Relaxed surfaces of NbMgB4 (P6/mmm)

Miller indices refer to the conventional cell with roughly a = 3.1 Å, c = 14.0 Å. A slab's termination, or an adsorbate's site, needn't be the most stable one. Unless it was free, the lattice is the bulk crystal's, which may come from another functional.

A (0001) slab (16 B, 4 Mg and 4 Nb atoms), relaxed in r2SCAN with the first 10 atoms held:
24
Lattice="3.0614 0 0 0 5.3025 0 0 0 28.7065" pbc="T T F"
B 1.531 0.884 12.655
B 0 1.768 12.655
B 0 3.535 12.655
B 1.531 4.419 12.655
Nb 0 0 14.38
Nb 1.531 2.651 14.38
B 1.531 0.884 16.061
B 0 1.768 16.061
B 0 3.535 16.061
B 1.531 4.419 16.061
Mg 0 0 7.526
B 1.531 0.932 9.084
B 0 1.775 9.096
B 0 3.527 9.096
B 1.531 4.371 9.084
Mg 0 0 10.795
Mg 1.531 2.651 10.787
Nb 0 0 17.737
Nb 1.531 2.651 17.739
B 1.531 0.873 19.425
B 0 1.749 19.435
B 0 3.554 19.435
B 1.531 4.429 19.425
Mg 1.531 2.651 21.125

A (0001) slab (8 B, 2 Mg and 2 Nb atoms), relaxed in r2SCAN with the first 6 atoms held:
12
Lattice="3.0614 0 0 -1.5307 2.6513 0 0 0 26.8565" pbc="T T F"
B 1.531 0.884 10.796
B 0 1.768 10.796
Nb 0 0 12.477
B 1.531 0.884 14.201
B 0 1.768 14.201
Mg 0 0 16.051
B 1.531 0.884 7.468
B 0 1.768 7.468
Nb 0 0 9.14
B 1.531 0.884 17.756
B 0 1.768 17.756
Mg 0 0 19.446
